Relaxed point defects in Fe3Mn2Co6Ge (Immm)

Each is one defect in a periodic cell, named by the atoms that it adds and removes. Nearby atoms may have rearranged, and its site needn't be the most stable one. Unless it was free, the lattice is the bulk crystal's, which may come from another functional.

One Mn vacancy (Co48Fe24Ge8Mn15, net moment 191 μB), relaxed in r2SCAN:
95
Lattice="-8.0229 5.7188 0 16.0459 0 0 0 0 -12.0541" pbc="T T T"
Ge 4.01 2.856 -12.051
Ge 8.023 2.859 -12.051
Ge 12.035 2.856 -12.051
Fe -4.009 5.714 -12.052
Fe 4.009 5.714 -12.052
Fe 8.023 5.71 -12.052
Co 1.999 1.363 -12.048
Co 6.017 1.367 -12.048
Co 10.029 1.367 -12.048
Co 14.047 1.363 -12.048
Co -6.02 4.345 -12.049
Co -2.003 4.347 -12.05
Co 2.003 4.347 -12.05
Co 6.02 4.345 -12.049
Mn -2.002 2.852 -10.051
Mn 2.002 2.852 -10.051
Fe 6.019 0.001 -10.013
Fe 10.027 0.001 -10.013
Co 0 1.354 -9.985
Co 4.012 1.398 -10.037
Co 8.023 1.403 -10.033
Co 12.034 1.398 -10.037
Mn 6.023 2.86 -10.047
Mn 10.023 2.86 -10.047
Co -4.011 4.318 -10.035
Co 0 4.316 -10.042
Co 4.011 4.318 -10.035
Co 8.023 4.339 -10.005
Fe -6.003 5.716 -10.03
Fe 6.003 5.716 -10.03
Fe 0 2.88 -8.062
Fe 4.014 2.857 -8.052
Fe 12.032 2.857 -8.052
Mn 4.02 0.004 -8.016
Mn 8.023 0.004 -8.021
Mn 12.026 0.004 -8.016
Co -1.977 1.432 -8.03
Co 1.977 1.432 -8.03
Co 6.022 1.475 -8.025
Co 10.024 1.475 -8.025
Fe 8.023 2.873 -8.013
Co -2.006 4.252 -8.033
Co 2.006 4.252 -8.033
Co 6.055 4.294 -8.037
Co 9.991 4.294 -8.037
Co 8.023 5.688 -7.972
Co 0 1.478 -6.087
Ge 6.017 0.001 -6.021
Ge 10.029 0.001 -6.021
Co 4.018 1.495 -6.023
Co 8.023 1.494 -6.023
Co 12.027 1.495 -6.023
Fe -2.011 2.856 -6.026
Fe 2.011 2.856 -6.026
Fe 6.072 2.906 -6.012
Fe 9.974 2.906 -6.012
Co -4.014 4.226 -6.022
Co 0 4.223 -6.025
Co 4.014 4.226 -6.022
Ge -6.03 5.681 -6.001
Ge 6.03 5.681 -6.001
Mn 8.023 5.651 -4.11
Co -1.999 1.443 -4.026
Co 1.999 1.443 -4.026
Co 6.019 1.465 -4.018
Co 10.026 1.465 -4.018
Fe 0 2.842 -4.001
Fe 4.004 2.849 -3.989
Fe 12.041 2.849 -3.989
Fe 8.023 2.88 -4.03
Co -2.002 4.249 -4.017
Co 2.002 4.249 -4.017
Co 5.993 4.245 -3.998
Co 10.053 4.245 -3.998
Mn -4 5.718 -4.025
Mn 0 5.717 -4.027
Mn 4 5.718 -4.025
Co 0 1.375 -2.03
Co 4.01 1.393 -2.004
Co 8.023 1.398 -2.012
Co 12.036 1.393 -2.004
Mn -2.001 2.85 -1.999
Mn 2.001 2.85 -1.999
Mn 6.019 2.851 -1.993
Mn 10.027 2.851 -1.993
Co -4.007 4.315 -2.004
Co 0 4.313 -2.012
Co 4.007 4.315 -2.004
Co 8.023 4.316 -2.02
Fe -6.019 5.711 -2.036
Fe -2.003 5.716 -2.034
Fe 2.003 5.716 -2.034
Fe 6.019 5.711 -2.036
Fe 8.023 0 0.001
Ge 0 2.846 -0.004

One Fe vacancy (Co48Fe23Ge8Mn16, net moment 190.1 μB), relaxed in r2SCAN:
95
Lattice="-8.0229 5.7188 0 16.0459 0 0 0 0 -12.0541" pbc="T T T"
Co 2.006 1.332 -12.031
Mn 10.028 2.9 -10.155
Co 8.028 1.399 -10.056
Co 12.029 1.399 -10.056
Mn -2.004 2.849 -10.062
Mn 6.015 2.849 -10.062
Mn 2.006 2.856 -10.057
Co -6.017 5.689 -10.056
Co 0.015 1.374 -10.05
Co 3.997 1.374 -10.05
Co -4.017 4.336 -10.033
Co 0 4.31 -10.046
Co 4.012 4.31 -10.046
Co 8.028 4.336 -10.033
Fe -2.002 5.715 -10.025
Fe 2.006 5.711 -10.021
Fe 6.014 5.715 -10.025
Co 2.006 1.439 -8.061
Co 10.028 1.471 -8.062
Fe 0.001 2.849 -8.066
Fe 4.01 2.849 -8.066
Fe 8.027 2.853 -8.07
Fe 12.03 2.853 -8.07
Co 10.028 4.259 -8.071
Co -2.007 1.455 -8.04
Co 6.018 1.455 -8.04
Co -2.003 4.25 -8.04
Co 2.006 4.248 -8.037
Co 6.014 4.25 -8.04
Mn -4.006 5.714 -8.019
Mn 0.003 5.715 -8.029
Mn 4.008 5.715 -8.029
Mn 8.017 5.714 -8.019
Ge 10.028 0.008 -6.027
Co 0.002 1.481 -6.029
Co 4.009 1.481 -6.029
Co 8.026 1.487 -6.03
Co 12.031 1.487 -6.03
Fe 2.006 2.848 -6.029
Fe -2.006 2.853 -6.028
Fe 6.017 2.853 -6.028
Fe 10.028 2.858 -6.03
Co -4.013 4.221 -6.03
Co 0.004 4.219 -6.029
Co 4.008 4.219 -6.029
Co 8.024 4.221 -6.03
Ge -6.017 5.705 -6.025
Ge -2.002 5.711 -6.027
Ge 6.013 5.711 -6.027
Co 2.006 1.447 -4.013
Co -2.007 1.453 -4.019
Co 6.018 1.453 -4.019
Co 10.028 1.471 -3.996
Fe 0.001 2.848 -3.991
Fe 4.01 2.848 -3.991
Fe 8.027 2.853 -3.987
Fe 12.03 2.853 -3.987
Co -2.002 4.249 -4.019
Co 2.006 4.247 -4.019
Co 6.013 4.249 -4.019
Co 10.028 4.249 -4.001
Mn -4.012 5.712 -4.03
Mn 0.004 5.715 -4.029
Mn 4.007 5.715 -4.029
Mn 8.023 5.712 -4.03
Co 0.003 1.381 -2.003
Co 4.008 1.381 -2.003
Co 8.029 1.398 -2.004
Co 12.028 1.398 -2.004
Mn -2 2.845 -1.996
Mn 2.006 2.842 -1.995
Mn 6.011 2.845 -1.996
Co -3.99 4.317 -2.023
Co 0.002 4.309 -2.011
Co 4.009 4.309 -2.011
Co 8.001 4.317 -2.023
Fe -6.017 5.686 -2.002
Fe -1.999 5.714 -2.033
Fe 2.006 5.711 -2.037
Fe 6.01 5.714 -2.033
Mn 10.028 2.912 -1.896
Co 10.028 1.314 -0.002
Co 6.01 1.352 0
Co 14.047 1.352 0
Ge -0.005 2.847 -0.002
Ge 4.017 2.847 -0.002
Ge 8.059 2.874 -0.007
Ge 11.998 2.874 -0.007
Co -2.016 4.337 0
Co 2.006 4.329 -0.002
Co 6.027 4.337 0
Fe -4.065 5.653 -0.012
Fe -0.006 5.703 -0.002
Fe 4.017 5.703 -0.002
Fe 8.077 5.653 -0.012

One Co vacancy (Co47Fe24Ge8Mn16, net moment 189.2 μB), relaxed in r2SCAN:
95
Lattice="-8.0229 5.7188 0 16.0459 0 0 0 0 -12.0541" pbc="T T T"
Mn -2.004 2.86 -10.055
Mn 2.004 2.86 -10.055
Mn 6.021 2.863 -10.053
Mn 10.025 2.863 -10.053
Fe 2.002 0.001 -10.012
Fe 14.044 0.001 -10.012
Co 0 1.397 -10.025
Co 4.016 1.397 -10.044
Co 8.023 1.398 -10.045
Co 12.03 1.397 -10.044
Co -4.012 4.32 -10.044
Co 0 4.313 -10.039
Co 4.012 4.32 -10.044
Co 8.023 4.338 -10.02
Fe -2.004 5.715 -10.017
Fe 2.004 5.715 -10.017
Fe -4.016 2.863 -8.056
Fe 4.016 2.863 -8.056
Fe 8.023 2.86 -8.061
Co -2.028 1.465 -8.05
Co 2.028 1.465 -8.05
Co 6.019 1.458 -8.037
Co 10.026 1.458 -8.037
Fe 0 2.834 -8.017
Co -2.004 4.249 -8.032
Co 2.004 4.249 -8.032
Co 6.023 4.266 -8.028
Co 10.023 4.266 -8.028
Mn -4.005 5.712 -8.021
Mn 0 5.712 -8.026
Mn 4.005 5.712 -8.021
Mn 0 0.06 -7.922
Ge 1.965 0.03 -6.027
Ge 14.081 0.03 -6.027
Co 4.006 1.484 -6.027
Co 8.023 1.478 -6.027
Co 12.04 1.484 -6.027
Fe -1.938 2.796 -6.027
Fe 1.938 2.796 -6.027
Fe 6.011 2.852 -6.027
Fe 10.035 2.852 -6.027
Co -4.007 4.22 -6.027
Co 0 4.226 -6.027
Co 4.007 4.22 -6.027
Co 8.023 4.18 -6.027
Ge -2.01 5.71 -6.027
Ge 2.01 5.71 -6.027
Mn 0 0.06 -4.132
Co -2.028 1.465 -4.005
Co 2.028 1.465 -4.005
Co 6.019 1.458 -4.017
Co 10.026 1.458 -4.017
Fe 0 2.834 -4.037
Fe -4.016 2.863 -3.998
Fe 4.016 2.863 -3.998
Fe 8.023 2.86 -3.993
Co -2.004 4.249 -4.022
Co 2.004 4.249 -4.022
Co 6.023 4.266 -4.026
Co 10.023 4.266 -4.026
Mn -4.005 5.712 -4.033
Mn 0 5.712 -4.028
Mn 4.005 5.712 -4.033
Fe 2.002 0.001 -2.042
Fe 14.044 0.001 -2.042
Co 0 1.397 -2.029
Co 4.016 1.397 -2.01
Co 8.023 1.398 -2.009
Co 12.03 1.397 -2.01
Mn -2.004 2.86 -2
Mn 2.004 2.86 -2
Mn 6.021 2.863 -2.001
Mn 10.025 2.863 -2.001
Co -4.012 4.32 -2.01
Co 0 4.313 -2.015
Co 4.012 4.32 -2.01
Co 8.023 4.338 -2.034
Fe -2.004 5.715 -2.037
Fe 2.004 5.715 -2.037
Fe 0 0.005 0
Fe 4.012 0.001 0
Fe 12.034 0.001 0
Co 2.006 1.369 0
Co 6.021 1.368 0
Co 10.025 1.368 0
Co 14.04 1.369 0
Ge 0 2.852 0
Ge 4.013 2.858 0
Ge 8.023 2.876 0
Ge 12.032 2.858 0
Co -2.005 4.347 0
Co 2.005 4.347 0
Co -6.02 4.353 0
Co 6.02 4.353 0
Fe 0 5.715 0

One Ge vacancy (Co48Fe24Ge7Mn16, net moment 194.1 μB), relaxed in r2SCAN:
95
Lattice="-8.0229 5.7188 0 16.0459 0 0 0 0 -12.0541" pbc="T T T"
Mn -2.005 2.86 -10.055
Mn 2.009 2.857 -10.056
Mn 6.015 2.857 -10.052
Mn 10.03 2.864 -10.051
Fe 2.011 0 -10.01
Fe 6.018 0 -10.015
Fe 10.03 0.006 -10.017
Fe 14.036 0.005 -10.019
Co 0.002 1.4 -10.045
Co 4.012 1.383 -10.021
Co 8.024 1.402 -10.042
Co 12.034 1.408 -10.037
Co -4.011 4.323 -10.025
Co 0.006 4.323 -10.044
Co 4.011 4.322 -10.044
Co 8.021 4.322 -10.042
Fe 0.007 2.851 -8.055
Fe 4.007 2.852 -8.06
Fe 8.022 2.864 -8.053
Mn 8.033 0.008 -8.02
Mn 12.031 0.006 -8.025
Mn 16.02 0.01 -8.03
Co 2.009 1.424 -7.997
Co -2.014 1.474 -8.029
Co 6.016 1.455 -8.024
Co 10.031 1.479 -8.029
Fe -4.012 2.889 -8.02
Co -1.977 4.253 -8.049
Co 2.007 4.254 -8.037
Co 6.009 4.257 -8.033
Co 10.011 4.299 -7.995
Mn -3.995 5.663 -7.938
Ge 10.024 0.006 -6.027
Ge 14.028 0.009 -6.027
Co 0.019 1.477 -6.027
Co 3.966 1.5 -6.027
Co 8.028 1.503 -6.027
Co 12.031 1.498 -6.027
Fe -2.078 2.93 -6.027
Fe 1.996 2.874 -6.027
Fe 6.016 2.863 -6.027
Fe 10.084 2.908 -6.027
Co -0.002 4.228 -6.027
Co 4.007 4.233 -6.027
Co 8.05 4.259 -6.027
Co -6.016 5.709 -6.027
Ge -2.034 5.686 -6.027
Co 2.009 1.424 -4.057
Co 10.011 4.299 -4.059
Mn -3.995 5.663 -4.117
Mn 8.033 0.008 -4.034
Mn 12.031 0.006 -4.029
Mn 16.02 0.01 -4.024
Co -2.014 1.474 -4.025
Co 6.016 1.455 -4.031
Co 10.031 1.479 -4.025
Fe -4.012 2.889 -4.034
Fe 0.007 2.851 -3.999
Fe 4.007 2.852 -3.994
Fe 8.022 2.864 -4.001
Co -1.977 4.253 -4.005
Co 2.007 4.254 -4.017
Co 6.009 4.257 -4.021
Fe 2.011 0 -2.044
Fe 6.018 0 -2.039
Fe 10.03 0.006 -2.037
Fe 14.036 0.005 -2.035
Co 0.002 1.4 -2.009
Co 4.012 1.383 -2.033
Co 8.024 1.402 -2.012
Co 12.034 1.408 -2.018
Mn -2.005 2.86 -1.999
Mn 2.009 2.857 -1.998
Mn 6.015 2.857 -2.002
Mn 10.03 2.864 -2.003
Co -4.011 4.323 -2.029
Co 0.006 4.323 -2.011
Co 4.011 4.322 -2.01
Co 8.021 4.322 -2.012
Fe 8.026 0.002 0
Fe 12.034 0.006 0
Co 2.008 1.364 0
Co 6.017 1.368 0
Co 10.03 1.376 0
Co 14.039 1.372 0
Ge 4.013 2.843 0
Ge -4.01 2.869 0
Ge 0.002 2.861 0
Ge 8.022 2.863 0
Co -6.017 4.352 0
Co -2.003 4.352 0
Co 2.011 4.352 0
Co 6.014 4.352 0
Fe -8.023 5.718 0
Fe -4.01 5.715 0
